Relaxed crystal structures

CsAg2Sc3Te6 (C2/m), relaxed in HSEsol:
{"group": "C2/m", "cell": {"a": 17.553, "b": 4.196, "c": 10.674, "beta": 111.08}, "sites": [["Cs", "2a", 0, 0, 0], ["Ag", "4i", 0.2895, 0, 0.0865], ["Sc", "2c", 0, 0, 0.5], ["Sc", "4i", 0.2878, 0, 0.3635], ["Te", "4i", 0.1458, 0, 0.4397], ["Te", "4i", 0.2991, 0, 0.8327], ["Te", "4i", 0.437, 0, 0.3011]]}

AgCl (Fm-3m), relaxed in HSEsol:
{"group": "Fm-3m", "cell": {"a": 5.483}, "sites": [["Ag", "4a", 0, 0, 0], ["Cl", "4b", 0.5, 0.5, 0.5]]}

AgTaN2 (R-3m), relaxed in HSEsol:
{"group": "R-3m", "cell": {"a": 3.121, "c": 18.665}, "sites": [["Ag", "3a", 0, 0, 0], ["Ta", "3b", 0, 0, 0.5], ["N", "6c", 0, 0, 0.111]]}

AgThNSe (P4/nmm), relaxed in HSEsol:
{"group": "P4/nmm", "origin": 2, "cell": {"a": 4.059, "c": 9.334}, "sites": [["N", "2a", 0.75, 0.25, 0], ["Ag", "2b", 0.75, 0.25, 0.5], ["Th", "2c", 0.25, 0.25, 0.1221], ["Se", "2c", 0.25, 0.25, 0.6965]]}

AgAlSi2P4 (I-4), relaxed in HSEsol:
{"group": "I-4", "cell": {"a": 5.418, "c": 10.465}, "sites": [["Ag", "2a", 0, 0, 0], ["Al", "2c", 0, 0.5, 0.25], ["Si", "2b", 0, 0, 0.5], ["Si", "2d", 0, 0.5, 0.75], ["P", "8g", 0.2747, 0.2554, 0.1264]]}

AgSi2BP4 (I-42m), relaxed in HSEsol:
{"group": "I-42m", "cell": {"a": 5.172, "c": 9.935}, "sites": [["Ag", "2a", 0, 0, 0], ["B", "2b", 0, 0, 0.5], ["Si", "4d", 0, 0.5, 0.25], ["P", "8i", 0.2844, 0.2844, 0.1181]]}

AgSi2BP4 (I-4), relaxed in HSEsol:
{"group": "I-4", "cell": {"a": 5.099, "c": 10.318}, "sites": [["Ag", "2a", 0, 0, 0], ["B", "2c", 0, 0.5, 0.25], ["Si", "2b", 0, 0, 0.5], ["Si", "2d", 0, 0.5, 0.75], ["P", "8g", 0.2387, 0.284, 0.137]]}

AgAlSi2P4 (I-42m), relaxed in HSEsol:
{"group": "I-42m", "cell": {"a": 5.261, "c": 11.087}, "sites": [["Ag", "2a", 0, 0, 0], ["Al", "2b", 0, 0, 0.5], ["Si", "4d", 0, 0.5, 0.25], ["P", "8i", 0.2561, 0.2561, 0.133]]}

AgBeSiP5 (I-4), relaxed in HSEsol:
{"group": "I-4", "cell": {"a": 5.129, "c": 10.587}, "sites": [["Ag", "2a", 0, 0, 0], ["Be", "2b", 0, 0, 0.5], ["Si", "2c", 0, 0.5, 0.25], ["P", "2d", 0, 0.5, 0.75], ["P", "8g", 0.2776, 0.2643, 0.1258]]}

AgBeSi3P5 (P1), relaxed in HSEsol:
{"group": "P1", "cell": {"a": 6.372, "b": 6.407, "c": 5.256, "alpha": 65.79, "beta": 65.63, "gamma": 79.89}, "sites": [["Ag", "1a", 0, 0, 0], ["Be", "1a", 0.5916, 0.2019, 0.6041], ["Si", "1a", 0.2003, 0.4002, 0.1938], ["Si", "1a", 0.7964, 0.5918, 0.7827], ["Si", "1a", 0.4113, 0.8018, 0.3945], ["P", "1a", 0.3258, 0.1067, 0.0469], ["P", "1a", 0.8864, 0.3077, 0.6168], ["P", "1a", 0.5044, 0.492, 0.2532], ["P", "1a", 0.1023, 0.684, 0.8291], ["P", "1a", 0.6797, 0.9054, 0.4844]]}

AgZnSi3P5 (P1), relaxed in HSEsol:
{"group": "P1", "cell": {"a": 6.446, "b": 6.563, "c": 5.361, "alpha": 65.88, "beta": 65.44, "gamma": 79.23}, "sites": [["Ag", "1a", 0, 0, 0], ["Zn", "1a", 0.5824, 0.2043, 0.6113], ["Si", "1a", 0.1916, 0.4097, 0.2012], ["Si", "1a", 0.7919, 0.6006, 0.7832], ["Si", "1a", 0.3961, 0.803, 0.4082], ["P", "1a", 0.2993, 0.107, 0.086], ["P", "1a", 0.897, 0.3173, 0.6302], ["P", "1a", 0.4934, 0.515, 0.2363], ["P", "1a", 0.0932, 0.6861, 0.8389], ["P", "1a", 0.6784, 0.8949, 0.4727]]}

AgBe2BSe4 (I-42m), relaxed in HSEsol:
{"group": "I-42m", "cell": {"a": 5.385, "c": 9.764}, "sites": [["Ag", "2a", 0, 0, 0], ["B", "2b", 0, 0, 0.5], ["Be", "4d", 0, 0.5, 0.25], ["Se", "8i", 0.2878, 0.2878, 0.13]]}

AgBe3BSe5 (P1), relaxed in HSEsol:
{"group": "P1", "cell": {"a": 6.424, "b": 6.267, "c": 5.253, "alpha": 65.06, "beta": 65.96, "gamma": 81.36}, "sites": [["Ag", "1a", 0, 0, 0], ["B", "1a", 0.6013, 0.2054, 0.6061], ["Be", "1a", 0.21, 0.401, 0.1792], ["Be", "1a", 0.8005, 0.5903, 0.8111], ["Be", "1a", 0.4211, 0.7969, 0.4005], ["Se", "1a", 0.3503, 0.1064, 0.0371], ["Se", "1a", 0.8834, 0.3304, 0.5961], ["Se", "1a", 0.5083, 0.4823, 0.2704], ["Se", "1a", 0.1176, 0.6695, 0.8155], ["Se", "1a", 0.6754, 0.9075, 0.513]]}

AgCuB2Se4 (I-4), relaxed in HSEsol:
{"group": "I-4", "cell": {"a": 5.469, "c": 9.388}, "sites": [["Ag", "2a", 0, 0, 0], ["Cu", "2c", 0, 0.5, 0.25], ["B", "2b", 0, 0, 0.5], ["B", "2d", 0, 0.5, 0.75], ["Se", "8g", 0.3144, 0.2599, 0.1304]]}

CuBSe2 (I-42d), relaxed in HSEsol:
{"group": "I-42d", "cell": {"a": 5.26, "c": 9.536}, "sites": [["Cu", "4a", 0, 0, 0], ["B", "4b", 0, 0, 0.5], ["Se", "8d", 0.2989, 0.25, 0.125]]}

AgSi2P3 (Cc), relaxed in r2SCAN:
{"group": "Cc", "cell": {"a": 6.557, "b": 11.499, "c": 6.489, "beta": 108.17}, "sites": [["Ag", "4a", 0, 0.0831, 0], ["Si", "4a", 0.0137, 0.4154, -0.0134], ["Si", "4a", -0.0136, 0.7452, -0.0163], ["P", "4a", 0.3915, 0.0781, 0.1152], ["P", "4a", 0.3643, 0.4006, 0.1031], ["P", "4a", 0.359, 0.7636, 0.1096]]}

AgSi2P3 (Imm2), relaxed in r2SCAN:
{"group": "Imm2", "cell": {"a": 11.322, "b": 3.694, "c": 5.561}, "sites": [["Ag", "2a", 0, 0, 0], ["Si", "4c", 0.335, 0, 0.0062], ["P", "2b", 0, 0.5, 0.3], ["P", "4c", 0.3211, 0.5, 0.2491]]}

AgGaSi2P4 (I-4), relaxed in HSEsol:
{"group": "I-4", "cell": {"a": 5.399, "c": 10.507}, "sites": [["Ag", "2a", 0, 0, 0], ["Ga", "2c", 0, 0.5, 0.25], ["Si", "2b", 0, 0, 0.5], ["Si", "2d", 0, 0.5, 0.75], ["P", "8g", 0.2734, 0.2549, 0.1261]]}

AgGaSi2P4 (I-42m), relaxed in HSEsol:
{"group": "I-42m", "cell": {"a": 5.284, "c": 10.966}, "sites": [["Ag", "2a", 0, 0, 0], ["Ga", "2b", 0, 0, 0.5], ["Si", "4d", 0, 0.5, 0.25], ["P", "8i", 0.2561, 0.2561, 0.1321]]}

AgGaSi2P4 (Pm), relaxed in HSEsol:
{"group": "Pm", "cell": {"a": 6.659, "b": 3.679, "c": 6.285, "beta": 89.93}, "sites": [["Ag", "1a", 0, 0, 0], ["Ga", "1a", 0.3356, 0, 0.4883], ["Si", "1b", 0.5136, 0.5, -0.0367], ["Si", "1b", 0.8251, 0.5, 0.499], ["P", "1a", 0.9934, 0, 0.3776], ["P", "1a", 0.3373, 0, 0.8646], ["P", "1b", 0.5126, 0.5, 0.3362], ["P", "1b", 0.8166, 0.5, 0.8454]]}
